Relaxed structures from a DFT study of the intrinsic stacking fault on (111) in a random zinc-blende Cd0.5Hg0.5Te alloy

They can include metastable forms and reference structures, such as a clean host or a free molecule. Learned potentials proposed many of the starting structures, and made any amorphous part.

The alloy (36 Cd, 36 Hg and 72 Te atoms), relaxed in r2SCAN:
144
Lattice="13.9266 -8.0405 0 0 16.0811 0 2.3211 1.3401 22.763" pbc="T T T"
Cd 9.288 -2.68 0.469
Cd 13.924 -2.684 0.475
Hg 2.32 1.337 0.476
Hg 6.963 1.337 0.469
Hg 11.611 1.337 0.471
Hg 4.64 5.359 0.474
Hg 9.285 5.355 0.466
Hg 13.929 5.355 0.476
Cd 2.325 9.381 0.472
Cd 6.969 9.383 0.469
Cd 11.604 9.383 0.469
Cd 4.647 13.398 0.473
Te 9.284 -2.671 3.307
Te 13.927 -2.672 3.314
Te 2.327 1.338 3.324
Te 6.959 1.338 3.316
Te 11.612 1.336 3.317
Te 4.633 5.357 3.321
Te 9.284 5.36 3.31
Te 13.932 5.356 3.323
Te 2.314 9.377 3.311
Te 6.963 9.378 3.31
Te 11.607 9.38 3.308
Te 4.643 13.409 3.312
Hg 13.926 -5.359 4.268
Cd 6.964 -1.341 4.264
Cd 11.604 -1.344 4.264
Cd 4.646 2.68 4.269
Hg 9.284 2.68 4.261
Cd 13.926 2.681 4.267
Cd 2.32 6.703 4.271
Hg 6.963 6.697 4.264
Hg 11.604 6.699 4.266
Hg 4.644 10.72 4.265
Hg 9.284 10.722 4.258
Cd 2.321 14.74 4.265
Te 13.923 -5.359 7.119
Te 6.968 -1.339 7.11
Te 11.596 -1.336 7.11
Te 4.647 2.683 7.116
Te 9.294 2.685 7.117
Te 13.929 2.674 7.113
Te 2.324 6.703 7.116
Te 6.962 6.698 7.119
Te 11.603 6.703 7.12
Te 4.641 10.719 7.117
Te 9.289 10.724 7.113
Te 2.318 14.741 7.112
Cd 9.282 -2.681 8.067
Hg 13.923 -2.678 8.07
Hg 2.322 1.342 8.072
Hg 6.971 1.343 8.071
Cd 11.61 1.339 8.068
Cd 4.641 5.36 8.066
Cd 9.283 5.365 8.064
Hg 13.925 5.359 8.074
Cd 2.322 9.38 8.067
Hg 6.967 9.384 8.071
Cd 11.605 9.38 8.065
Hg 4.642 13.402 8.065
Te 9.284 -2.683 10.913
Te 13.923 -2.677 10.921
Te 2.321 1.342 10.922
Te 6.968 1.338 10.923
Te 11.607 1.339 10.914
Te 4.64 5.364 10.914
Te 9.284 5.353 10.911
Te 13.932 5.357 10.925
Te 2.323 9.389 10.913
Te 6.967 9.382 10.923
Te 11.602 9.378 10.912
Te 4.643 13.41 10.918
Hg 13.922 -5.36 11.871
Cd 6.966 -1.342 11.862
Cd 11.601 -1.34 11.858
Hg 4.643 2.685 11.867
Cd 9.288 2.679 11.865
Cd 13.927 2.676 11.863
Hg 2.321 6.707 11.869
Hg 6.962 6.698 11.868
Hg 11.604 6.696 11.87
Hg 4.647 10.726 11.872
Cd 9.29 10.721 11.866
Cd 2.322 14.745 11.861
Te 13.928 -5.358 14.714
Te 6.967 -1.342 14.703
Te 11.596 -1.339 14.699
Te 4.642 2.69 14.713
Te 9.285 2.678 14.706
Te 13.92 2.683 14.703
Te 2.32 6.699 14.712
Te 6.969 6.697 14.713
Te 11.599 6.695 14.715
Te 4.644 10.724 14.714
Te 9.276 10.716 14.704
Te 2.321 14.746 14.701
Hg 11.601 -4.021 15.655
Hg 4.641 0.005 15.657
Cd 9.279 0.001 15.654
Hg 13.921 -0.001 15.653
Cd 2.321 4.021 15.656
Cd 6.967 4.017 15.654
Cd 11.604 4.015 15.656
Hg 4.642 8.041 15.657
Cd 9.284 8.044 15.657
Hg 13.924 8.039 15.657
Hg 2.317 12.065 15.656
Cd 6.963 12.065 15.654
Te 11.604 -4.021 18.505
Te 4.636 0.002 18.499
Te 9.29 -0.004 18.493
Te 13.921 -0.004 18.5
Te 2.315 4.023 18.495
Te 6.965 4.022 18.494
Te 11.602 4.018 18.497
Te 4.645 8.044 18.501
Te 9.29 8.035 18.496
Te 13.918 8.034 18.504
Te 2.317 12.061 18.5
Te 6.968 12.067 18.493
Cd 9.284 -2.679 19.446
Cd 13.925 -2.681 19.445
Hg 6.96 1.339 19.443
Cd 11.604 1.342 19.442
Hg 4.641 5.362 19.447
Cd 9.282 5.358 19.445
Cd 13.922 5.355 19.442
Hg 2.321 9.38 19.445
Hg 6.966 9.385 19.447
Cd 11.602 9.381 19.444
Hg 4.641 13.402 19.444
Hg 2.315 1.341 19.45
Te 9.289 -2.678 22.286
Te 13.929 -2.679 22.286
Te 2.317 1.338 22.294
Te 6.961 1.334 22.288
Te 11.61 1.336 22.281
Te 4.638 5.359 22.29
Te 9.282 5.359 22.284
Te 13.931 5.357 22.283
Te 2.333 9.374 22.293
Te 6.969 9.387 22.293
Te 11.608 9.387 22.285
Te 4.651 13.397 22.292

The alloy (36 Cd, 36 Hg and 72 Te atoms), relaxed in r2SCAN:
144
Lattice="13.9266 -8.0405 0 0 16.0811 0 -2.3211 1.3401 22.7631" pbc="T T T"
Cd 11.601 -6.697 0.472
Cd 4.644 -2.683 0.469
Cd 9.285 -2.68 0.472
Hg 2.317 1.337 0.475
Hg 6.96 1.337 0.465
Hg 11.608 1.337 0.475
Cd -0.006 5.356 0.475
Hg 4.637 5.359 0.472
Hg 9.281 5.354 0.47
Cd 2.323 9.381 0.473
Cd 6.966 9.383 0.466
Hg 0 13.396 0.476
Te 11.609 -6.699 3.312
Te 4.644 -2.672 3.308
Te 9.285 -2.669 3.311
Te 2.328 1.338 3.323
Te 6.96 1.337 3.312
Te 11.613 1.337 3.32
Te 0.001 5.369 3.314
Te 4.635 5.357 3.318
Te 9.285 5.359 3.313
Te 2.316 9.377 3.313
Te 6.964 9.379 3.306
Te 0.008 13.397 3.323
Hg 9.286 -5.358 4.259
Cd 2.322 -1.34 4.264
Cd 6.965 -1.342 4.263
Cd 11.604 -1.343 4.269
Hg 0.002 2.681 4.272
Cd 4.647 2.681 4.264
Hg 9.284 2.68 4.264
Cd 2.322 6.704 4.269
Hg 6.964 6.697 4.263
Hg 11.605 6.7 4.265
Cd 0.003 10.721 4.268
Hg 4.644 10.72 4.261
Te 9.282 -5.358 7.112
Te 2.326 -1.341 7.112
Te 6.955 -1.334 7.109
Te 11.608 -1.339 7.114
Te 0.005 2.682 7.123
Te 4.653 2.685 7.111
Te 9.289 2.675 7.12
Te 2.323 6.695 7.114
Te 6.963 6.702 7.119
Te 11.603 6.702 7.117
Te -0.001 10.719 7.114
Te 4.648 10.723 7.115
Hg 11.603 -6.696 8.071
Cd 4.642 -2.681 8.067
Hg 9.278 -2.678 8.069
Hg 2.328 1.34 8.071
Cd 6.968 1.342 8.068
Cd 11.611 1.337 8.068
Cd 0 5.363 8.064
Cd 4.644 5.361 8.064
Hg 9.284 5.36 8.073
Hg 2.324 9.382 8.073
Cd 6.967 9.38 8.063
Hg -0.001 13.404 8.068
Te 11.604 -6.699 10.923
Te 9.28 -2.678 10.92
Te 2.326 1.339 10.923
Te 6.964 1.339 10.915
Te 11.605 1.347 10.913
Te -0.003 5.363 10.912
Te 4.641 5.353 10.91
Te 9.288 5.357 10.927
Te 2.324 9.382 10.922
Te 6.959 9.377 10.911
Te -0.001 13.41 10.921
Te 4.641 13.398 10.913
Cd 2.323 -1.341 11.862
Cd 6.959 -1.341 11.859
Hg 11.604 -1.334 11.869
Hg 0 2.684 11.867
Cd 4.646 2.68 11.865
Cd 9.284 2.676 11.865
Hg 2.319 6.697 11.866
Hg 6.961 6.696 11.87
Cd 11.604 6.704 11.863
Hg 0.003 10.725 11.871
Cd 4.647 10.72 11.865
Hg 9.278 10.72 11.871
Te 9.285 -5.359 14.714
Te 2.323 -1.342 14.703
Te 6.953 -1.339 14.699
Te 11.603 -1.342 14.712
Te -0.001 2.689 14.713
Te 4.641 2.679 14.705
Te 9.277 2.683 14.704
Te 2.326 6.697 14.711
Te 6.955 6.695 14.715
Te 11.604 6.705 14.703
Te 0 10.724 14.714
Te 4.633 10.716 14.703
Cd 11.604 -4.02 15.656
Hg -0.002 0.004 15.657
Cd 4.637 0.001 15.654
Hg 9.279 -0.001 15.654
Cd 2.324 4.018 15.653
Cd 6.961 4.016 15.657
Hg 11.602 4.024 15.657
Hg 0 8.041 15.656
Cd 4.64 8.044 15.656
Hg 9.281 8.039 15.658
Cd 2.32 12.064 15.653
Hg 6.958 12.06 15.655
Te 6.965 -4.022 18.505
Te 11.602 -4.018 18.495
Te -0.003 0.002 18.499
Te 4.651 -0.004 18.492
Te 9.282 -0.004 18.501
Te 2.326 4.023 18.493
Te 6.963 4.018 18.497
Te 11.604 4.021 18.501
Te 0.006 8.044 18.501
Te 4.651 8.035 18.496
Te 9.279 8.034 18.505
Te 2.33 12.067 18.492
Cd 4.646 -2.678 19.446
Cd 9.286 -2.682 19.446
Hg 2.321 1.339 19.441
Cd 6.965 1.342 19.442
Hg 11.608 1.339 19.446
Hg 0.001 5.363 19.446
Cd 4.643 5.358 19.444
Cd 9.283 5.355 19.444
Hg 2.327 9.385 19.446
Cd 6.963 9.381 19.446
Hg 0.002 13.402 19.444
Hg 11.602 -6.7 19.451
Te 4.644 -2.677 22.286
Te 9.283 -2.679 22.287
Te 2.315 1.334 22.286
Te 6.965 1.336 22.281
Te 11.614 1.334 22.294
Te -0.008 5.359 22.29
Te 4.637 5.359 22.283
Te 9.285 5.357 22.285
Te 2.323 9.387 22.292
Te 6.963 9.387 22.286
Te 11.597 9.379 22.295
Te 0.006 13.397 22.291

The alloy (36 Cd, 36 Hg and 72 Te atoms), relaxed in r2SCAN:
144
Lattice="13.9266 -8.0405 0 0 16.0811 0 0 -2.6802 22.7629" pbc="T T T"
Cd 11.603 -6.7 0.473
Cd 4.646 -2.685 0.472
Cd 9.286 -2.683 0.469
Cd 13.923 -2.687 0.474
Hg 2.319 1.334 0.475
Hg 6.961 1.335 0.467
Hg 11.609 1.334 0.476
Hg 4.639 5.356 0.474
Hg 9.284 5.352 0.466
Cd 2.324 9.378 0.473
Cd 6.968 9.381 0.464
Hg 0.002 13.393 0.478
Te 11.609 -6.698 3.312
Te 4.644 -2.67 3.311
Te 9.286 -2.668 3.306
Te 2.327 1.338 3.323
Te 6.958 1.338 3.314
Te 11.61 1.338 3.321
Te 0.002 5.37 3.313
Te 4.636 5.358 3.321
Te 9.286 5.361 3.31
Te 2.315 9.379 3.313
Te 6.964 9.38 3.305
Te 0.007 13.399 3.324
Hg 9.286 -5.357 4.255
Cd 2.323 -1.341 4.27
Cd 6.965 -1.341 4.264
Cd 11.605 -1.342 4.266
Hg 0.001 2.683 4.272
Cd 4.646 2.683 4.267
Hg 9.283 2.681 4.265
Cd 2.323 6.704 4.269
Hg 6.964 6.699 4.261
Hg 11.605 6.701 4.266
Cd 0 10.722 4.265
Hg 4.644 10.722 4.261
Te 9.277 -5.354 7.111
Te 2.323 -1.338 7.116
Te 6.972 -1.335 7.109
Te 11.608 -1.348 7.112
Te 0.003 2.682 7.125
Te 4.643 2.676 7.114
Te 9.283 2.683 7.121
Te 13.924 2.682 7.113
Te 2.321 6.699 7.114
Te 6.969 6.703 7.116
Te 11.601 6.705 7.119
Te 4.647 10.722 7.113
Hg 11.599 -6.695 8.071
Hg 4.646 -2.68 8.07
Cd 9.285 -2.677 8.066
Cd 2.323 1.339 8.066
Cd 6.964 1.342 8.063
Hg 11.606 1.336 8.071
Cd 0.004 5.362 8.068
Hg 4.647 5.361 8.074
Cd 9.286 5.36 8.067
Hg 13.924 5.365 8.073
Hg 2.321 9.384 8.065
Cd 6.964 9.381 8.064
Te 11.601 -6.699 10.923
Te 4.647 -2.683 10.921
Te 9.285 -2.682 10.913
Te 2.318 1.343 10.914
Te 6.962 1.331 10.91
Te 11.61 1.335 10.923
Te 0.001 5.367 10.914
Te 4.646 5.36 10.924
Te 9.28 5.356 10.914
Te 2.321 9.389 10.918
Te 6.962 9.377 10.912
Te -0.001 13.401 10.923
Cd 9.279 -5.361 11.86
Hg 13.925 -5.355 11.871
Hg 2.322 -1.337 11.867
Cd 6.967 -1.342 11.864
Cd 11.605 -1.346 11.863
Hg 4.641 2.676 11.867
Hg 9.283 2.673 11.87
Hg 2.324 6.705 11.871
Cd 6.968 6.7 11.866
Hg 11.601 6.699 11.873
Cd -0.001 10.722 11.86
Cd 4.644 10.719 11.862
Te 9.274 -5.36 14.7
Te 13.925 -5.363 14.714
Te 2.321 -1.332 14.713
Te 6.963 -1.343 14.705
Te 11.599 -1.339 14.702
Te 4.648 2.676 14.712
Te 9.277 2.673 14.714
Te 2.322 6.703 14.714
Te 6.954 6.695 14.704
Te 11.606 6.701 14.716
Te -0.001 10.724 14.701
Te 4.645 10.718 14.703
Cd 6.957 -4.02 15.654
Hg 11.6 -4.021 15.654
Cd -0.001 -0.001 15.657
Cd 4.645 -0.004 15.653
Cd 9.282 -0.006 15.656
Hg 13.923 0.003 15.656
Hg 2.321 4.02 15.657
Cd 6.962 4.023 15.656
Hg 11.602 4.017 15.657
Cd 4.641 8.043 15.654
Hg 9.28 8.039 15.655
Hg 2.319 12.065 15.656
Te 13.923 -8.035 18.496
Te 6.97 -4.021 18.492
Te 11.601 -4.022 18.501
Te 4.645 0.005 18.494
Te 9.283 0.001 18.497
Te 13.924 0.003 18.5
Te 2.325 4.027 18.501
Te 6.971 4.018 18.495
Te 11.599 4.016 18.504
Te 4.649 8.05 18.492
Te 9.284 8.042 18.505
Te 2.316 12.066 18.499
Cd 11.606 -6.699 19.445
Hg 4.64 -2.679 19.442
Cd 9.284 -2.675 19.442
Hg 2.322 1.345 19.447
Cd 6.963 1.341 19.444
Cd 11.603 1.337 19.444
Hg 0.001 5.362 19.446
Hg 4.647 5.368 19.447
Cd 9.283 5.363 19.444
Hg 2.321 9.385 19.445
Cd 6.965 9.385 19.445
Hg 13.921 5.364 19.451
Te 11.606 -6.703 22.286
Te 4.638 -2.689 22.287
Te 9.287 -2.687 22.281
Te 2.316 1.336 22.29
Te 6.959 1.336 22.283
Te 11.609 1.333 22.284
Te 0.01 5.352 22.294
Te 4.646 5.363 22.292
Te 9.287 5.364 22.285
Te 13.92 5.356 22.294
Te 2.329 9.374 22.292
Te 6.966 9.381 22.285

The alloy (36 Cd, 36 Hg and 72 Te atoms), relaxed in r2SCAN:
144
Lattice="13.9266 -8.0405 0 0 16.0811 0 -2.3211 1.3401 22.7629" pbc="T T T"
Cd 11.604 -6.7 0.472
Cd 4.648 -2.684 0.471
Cd 9.288 -2.682 0.473
Hg 2.32 1.335 0.474
Hg 6.963 1.335 0.467
Hg 11.611 1.335 0.477
Cd -0.002 5.354 0.476
Hg 4.64 5.357 0.473
Hg 9.285 5.352 0.468
Cd 2.325 9.379 0.474
Cd 6.969 9.381 0.467
Hg 0.003 13.394 0.477
Te 11.608 -6.699 3.312
Te 4.642 -2.671 3.31
Te 9.284 -2.671 3.311
Te 2.325 1.34 3.321
Te 6.956 1.338 3.314
Te 11.608 1.339 3.322
Te -0.001 5.371 3.315
Te 4.633 5.359 3.32
Te 9.285 5.359 3.312
Te 2.313 9.381 3.314
Te 6.963 9.378 3.307
Te 0.005 13.4 3.323
Hg 9.284 -5.359 4.257
Cd 2.322 -1.339 4.259
Cd 6.963 -1.34 4.261
Cd 11.602 -1.342 4.265
Hg -0.001 2.684 4.268
Cd 4.644 2.682 4.26
Hg 9.28 2.68 4.262
Cd 2.321 6.707 4.266
Hg 6.963 6.697 4.26
Hg 11.603 6.7 4.264
Cd -0.003 10.724 4.267
Hg 4.644 10.72 4.258
Te 2.322 -1.337 7.099
Te 6.971 -1.343 7.1
Te 11.607 -1.329 7.104
Te 0.004 2.687 7.111
Te 4.643 2.688 7.1
Te 9.277 2.677 7.11
Te 2.317 6.701 7.105
Te 6.972 6.696 7.108
Te 11.602 6.702 7.108
Te -0.002 10.718 7.106
Te 4.649 10.723 7.101
Te 9.281 10.719 7.105
Cd 6.967 -4.018 8.055
Hg 11.602 -4.017 8.054
Hg 0 0.003 8.057
Hg 4.644 0 8.052
Cd 9.285 -0.002 8.058
Cd 2.326 4.024 8.056
Cd 6.96 4.021 8.058
Hg 11.604 4.019 8.06
Cd 0.003 8.042 8.061
Hg 4.647 8.041 8.054
Cd 9.285 8.044 8.056
Hg 2.323 12.062 8.051
Te 6.959 -4.018 10.901
Te 11.608 -4.02 10.907
Te 4.642 0.001 10.908
Te 9.278 0.003 10.904
Te 2.328 4.017 10.901
Te 6.964 4.014 10.904
Te 11.601 4.023 10.914
Te 0.001 8.042 10.907
Te 4.644 8.044 10.907
Te 9.287 8.04 10.903
Te 2.328 12.061 10.905
Te 0.001 16.074 10.911
Hg 9.285 -5.358 11.862
Cd 2.322 -1.342 11.853
Cd 6.963 -1.342 11.852
Hg 11.605 -1.338 11.861
Hg 0.004 2.678 11.859
Cd 4.645 2.68 11.859
Cd 9.286 2.677 11.858
Hg 2.321 6.698 11.859
Hg 6.964 6.702 11.862
Cd 11.605 6.703 11.856
Hg 0.001 10.723 11.863
Cd 4.647 10.721 11.858
Te 9.283 -5.36 14.712
Te 2.322 -1.341 14.702
Te 6.955 -1.341 14.7
Te 11.603 -1.341 14.712
Te -0.002 2.688 14.711
Te 4.642 2.678 14.705
Te 9.281 2.681 14.705
Te 2.324 6.697 14.712
Te 6.956 6.694 14.713
Te 11.604 6.704 14.704
Te 0 10.724 14.714
Te 4.635 10.717 14.704
Cd 11.603 -4.02 15.656
Hg -0.003 0.005 15.661
Cd 4.637 0 15.653
Hg 9.28 -0.002 15.659
Cd 2.322 4.018 15.652
Cd 6.962 4.014 15.655
Hg 11.603 4.023 15.662
Hg -0.001 8.042 15.659
Cd 4.641 8.044 15.655
Hg 9.281 8.039 15.66
Cd 2.32 12.065 15.652
Hg 6.96 12.059 15.659
Te 6.963 -4.021 18.507
Te 11.6 -4.017 18.494
Te -0.005 0.004 18.501
Te 4.649 -0.003 18.491
Te 9.28 -0.003 18.504
Te 2.324 4.023 18.492
Te 6.961 4.019 18.496
Te 11.603 4.022 18.504
Te 0.003 8.045 18.502
Te 4.649 8.036 18.495
Te 9.276 8.035 18.505
Te 2.328 12.068 18.491
Cd 4.643 -2.677 19.446
Cd 9.285 -2.681 19.447
Hg 2.32 1.34 19.441
Cd 6.962 1.343 19.443
Hg 11.606 1.34 19.448
Hg 0 5.363 19.446
Cd 4.641 5.359 19.444
Cd 9.28 5.356 19.444
Hg 2.326 9.387 19.447
Cd 6.96 9.381 19.446
Hg 0.001 13.403 19.445
Hg 11.599 -6.698 19.451
Te 4.647 -2.68 22.287
Te 9.286 -2.682 22.289
Te 2.319 1.332 22.286
Te 6.968 1.334 22.283
Te 11.617 1.332 22.296
Te -0.005 5.357 22.29
Te 4.639 5.357 22.283
Te 9.289 5.354 22.284
Te 2.326 9.385 22.293
Te 6.967 9.384 22.286
Te 11.601 9.377 22.294
Te 0.01 13.395 22.293

The alloy (36 Cd, 36 Hg and 72 Te atoms), relaxed in r2SCAN:
144
Lattice="13.9266 -8.0405 0 0 16.0811 0 0 -2.6802 22.7631" pbc="T T T"
Cd 11.603 -6.697 0.473
Cd 4.646 -2.682 0.471
Cd 9.286 -2.68 0.471
Cd 13.924 -2.683 0.475
Hg 2.318 1.338 0.476
Hg 6.961 1.338 0.468
Hg 11.609 1.338 0.476
Hg 4.639 5.36 0.474
Hg 9.283 5.355 0.468
Cd 2.324 9.382 0.473
Cd 6.968 9.384 0.466
Hg 0.001 13.396 0.477
Te 11.61 -6.702 3.313
Te 4.643 -2.674 3.31
Te 9.286 -2.674 3.309
Te 2.326 1.336 3.324
Te 6.957 1.335 3.315
Te 11.61 1.336 3.321
Te 0.002 5.368 3.314
Te 4.635 5.356 3.321
Te 9.287 5.355 3.311
Te 2.316 9.378 3.313
Te 6.965 9.375 3.306
Te 0.006 13.397 3.323
Hg 9.287 -5.362 4.256
Cd 2.323 -1.343 4.261
Cd 6.965 -1.344 4.258
Cd 11.605 -1.346 4.262
Hg 0 2.683 4.269
Cd 4.645 2.679 4.263
Hg 9.282 2.677 4.263
Cd 2.324 6.704 4.267
Hg 6.965 6.694 4.258
Hg 11.604 6.697 4.265
Cd -0.001 10.721 4.263
Hg 4.647 10.717 4.258
Te 9.28 -5.362 7.103
Te 2.322 -1.338 7.102
Te 6.972 -1.344 7.097
Te 11.608 -1.329 7.101
Te 0.003 2.689 7.112
Te 4.642 2.688 7.103
Te 9.278 2.677 7.111
Te 2.319 6.701 7.106
Te 6.972 6.697 7.106
Te 11.603 6.701 7.11
Te -0.001 10.716 7.103
Te 4.65 10.723 7.102
Cd 6.966 -4.016 8.054
Hg 11.601 -4.016 8.056
Hg 0 0.004 8.056
Hg 4.645 0 8.052
Cd 9.285 -0.001 8.056
Cd 2.326 4.025 8.059
Cd 6.961 4.02 8.056
Hg 11.604 4.019 8.059
Cd 0.004 8.041 8.061
Hg 4.647 8.042 8.054
Cd 9.287 8.043 8.056
Hg 2.323 12.062 8.052
Te 6.962 -4.018 10.901
Te 11.599 -4.017 10.912
Te 0.001 0.001 10.908
Te 4.646 0 10.904
Te 9.284 -0.006 10.901
Te 13.921 0.002 10.905
Te 2.321 4.022 10.906
Te 6.965 4.027 10.902
Te 11.608 4.021 10.912
Te 4.648 8.044 10.909
Te 9.28 8.045 10.904
Te 2.32 12.055 10.907
Cd 9.281 -5.36 11.855
Hg 2.322 -1.342 11.856
Cd 6.964 -1.34 11.857
Cd 11.607 -1.339 11.857
Hg 0 2.683 11.863
Hg 4.644 2.681 11.859
Hg 9.283 2.68 11.861
Hg 2.322 6.703 11.864
Cd 6.968 6.702 11.86
Hg 11.606 6.703 11.864
Cd 0 10.72 11.854
Cd 4.643 10.724 11.854
Te 9.276 -5.361 14.702
Te 13.924 -5.362 14.715
Te 2.319 -1.332 14.71
Te 6.962 -1.342 14.703
Te 11.601 -1.339 14.704
Te 4.646 2.676 14.711
Te 9.277 2.673 14.712
Te 13.925 2.684 14.702
Te 2.321 6.703 14.713
Te 6.956 6.697 14.705
Te 11.604 6.701 14.715
Te 4.642 10.72 14.702
Cd 13.925 -8.042 15.657
Cd 6.957 -4.02 15.653
Hg 11.601 -4.021 15.66
Cd 4.643 -0.003 15.652
Cd 9.283 -0.007 15.654
Hg 13.924 0.004 15.66
Hg 2.321 4.021 15.659
Cd 6.962 4.022 15.655
Hg 11.602 4.017 15.66
Cd 4.641 8.044 15.652
Hg 9.281 8.039 15.661
Hg 2.317 12.066 15.661
Te 13.922 -8.038 18.495
Te 6.97 -4.024 18.491
Te 11.601 -4.024 18.505
Te 4.645 0.003 18.493
Te 9.282 -0.002 18.496
Te 13.924 0.001 18.502
Te 2.325 4.024 18.502
Te 6.97 4.015 18.495
Te 11.598 4.013 18.506
Te 4.649 8.047 18.491
Te 9.284 8.039 18.509
Te 2.316 12.064 18.501
Cd 11.606 -6.702 19.448
Hg 4.641 -2.68 19.442
Cd 9.283 -2.677 19.443
Hg 2.321 1.343 19.447
Cd 6.962 1.338 19.444
Cd 11.602 1.334 19.444
Hg 0.001 5.36 19.448
Hg 4.648 5.367 19.447
Cd 9.281 5.36 19.446
Hg 2.322 9.382 19.445
Cd 6.964 9.384 19.446
Hg 13.921 5.362 19.452
Te 11.607 -6.699 22.289
Te 4.638 -2.685 22.287
Te 9.287 -2.684 22.282
Te 2.315 1.339 22.29
Te 6.959 1.339 22.283
Te 11.608 1.337 22.284
Te 0.01 5.356 22.296
Te 4.646 5.367 22.293
Te 9.286 5.367 22.287
Te 13.92 5.36 22.295
Te 2.328 9.378 22.292
Te 6.966 9.384 22.286

The alloy (36 Cd, 36 Hg and 72 Te atoms), relaxed in r2SCAN:
144
Lattice="13.9266 -8.0405 0 0 16.0811 0 2.3211 1.3401 22.7631" pbc="T T T"
Cd 9.285 -2.682 0.471
Cd 13.922 -2.686 0.476
Hg 2.317 1.335 0.475
Hg 6.959 1.335 0.466
Hg 11.607 1.335 0.475
Hg 4.637 5.357 0.474
Hg 9.281 5.352 0.468
Hg 13.927 5.353 0.477
Cd 2.323 9.379 0.474
Cd 6.966 9.381 0.467
Cd 11.601 9.381 0.472
Cd 4.644 13.396 0.472
Te 9.287 -2.671 3.309
Te 13.93 -2.67 3.315
Te 2.328 1.34 3.323
Te 6.958 1.337 3.314
Te 11.611 1.338 3.321
Te 4.636 5.358 3.321
Te 9.288 5.359 3.312
Te 13.934 5.359 3.323
Te 2.317 9.381 3.314
Te 6.965 9.378 3.308
Te 11.611 9.381 3.312
Te 4.645 13.409 3.311
Hg 13.928 -5.356 4.269
Cd 6.966 -1.341 4.259
Cd 11.605 -1.344 4.263
Cd 4.646 2.681 4.263
Hg 9.283 2.679 4.26
Cd 13.927 2.683 4.263
Cd 2.324 6.707 4.267
Hg 6.966 6.697 4.26
Hg 11.606 6.699 4.265
Hg 4.647 10.72 4.262
Hg 9.288 10.721 4.255
Cd 2.324 14.742 4.26
Te 13.928 -5.354 7.112
Te 6.971 -1.344 7.098
Te 11.606 -1.331 7.101
Te 4.641 2.686 7.104
Te 9.275 2.675 7.108
Te 13.924 2.674 7.102
Te 2.316 6.7 7.105
Te 6.97 6.697 7.108
Te 11.603 6.699 7.109
Te 4.647 10.723 7.106
Te 9.279 10.718 7.102
Te 2.32 14.743 7.1
Hg 11.6 -4.018 8.055
Hg 4.644 -0.002 8.054
Cd 9.284 -0.003 8.057
Cd 13.929 -0.001 8.061
Cd 2.324 4.023 8.056
Cd 6.959 4.021 8.056
Hg 11.602 4.017 8.056
Hg 4.645 8.041 8.058
Cd 9.286 8.041 8.054
Hg 13.924 8.043 8.057
Hg 2.321 12.061 8.053
Cd 6.964 12.063 8.054
Te 11.602 -4.018 10.911
Te 4.643 -0.005 10.907
Te 9.283 0.002 10.903
Te 13.92 0.002 10.905
Te 2.322 4.02 10.903
Te 6.969 4.021 10.902
Te 11.606 4.014 10.911
Te 4.642 8.044 10.91
Te 9.288 8.046 10.901
Te 13.928 8.039 10.91
Te 2.316 12.063 10.908
Te 6.97 12.064 10.9
Hg 13.926 -5.361 11.864
Cd 6.964 -1.339 11.853
Cd 11.604 -1.34 11.854
Hg 4.646 2.682 11.856
Cd 9.283 2.68 11.859
Cd 13.93 2.676 11.857
Hg 2.321 6.701 11.862
Hg 6.965 6.706 11.859
Hg 11.606 6.699 11.864
Hg 4.642 10.726 11.862
Cd 9.286 10.72 11.859
Cd 2.322 14.74 11.852
Te 13.927 -5.359 14.715
Te 6.965 -1.34 14.7
Te 11.599 -1.34 14.701
Te 4.642 2.688 14.709
Te 9.285 2.678 14.705
Te 13.924 2.682 14.704
Te 2.32 6.701 14.713
Te 6.968 6.698 14.712
Te 11.599 6.695 14.716
Te 4.644 10.725 14.713
Te 9.278 10.718 14.705
Te 2.321 14.746 14.702
Hg 11.603 -4.021 15.66
Hg 4.64 0.006 15.66
Cd 9.28 0 15.652
Hg 13.924 0 15.659
Cd 2.321 4.021 15.655
Cd 6.965 4.018 15.652
Cd 11.605 4.015 15.656
Hg 4.643 8.043 15.66
Cd 9.283 8.044 15.656
Hg 13.924 8.039 15.661
Hg 2.32 12.066 15.661
Cd 6.963 12.066 15.652
Te 11.607 -4.02 18.508
Te 4.638 0.004 18.5
Te 9.292 -0.003 18.491
Te 13.924 -0.003 18.504
Te 2.318 4.024 18.494
Te 6.967 4.024 18.492
Te 11.604 4.019 18.497
Te 4.647 8.046 18.503
Te 9.292 8.036 18.496
Te 13.92 8.035 18.506
Te 2.319 12.063 18.503
Te 6.971 12.069 18.491
Cd 9.286 -2.676 19.446
Cd 13.929 -2.681 19.447
Hg 6.963 1.341 19.441
Cd 11.605 1.343 19.443
Hg 4.643 5.363 19.447
Cd 9.284 5.359 19.444
Cd 13.924 5.355 19.444
Hg 2.323 9.381 19.448
Hg 6.969 9.388 19.447
Cd 11.603 9.381 19.446
Hg 4.644 13.403 19.445
Hg 2.316 1.343 19.451
Te 9.286 -2.68 22.286
Te 13.926 -2.682 22.288
Te 2.313 1.337 22.294
Te 6.957 1.332 22.286
Te 11.606 1.334 22.282
Te 4.635 5.357 22.29
Te 9.278 5.357 22.283
Te 13.928 5.355 22.284
Te 2.329 9.373 22.296
Te 6.965 9.385 22.293
Te 11.605 9.384 22.287
Te 4.648 13.395 22.292
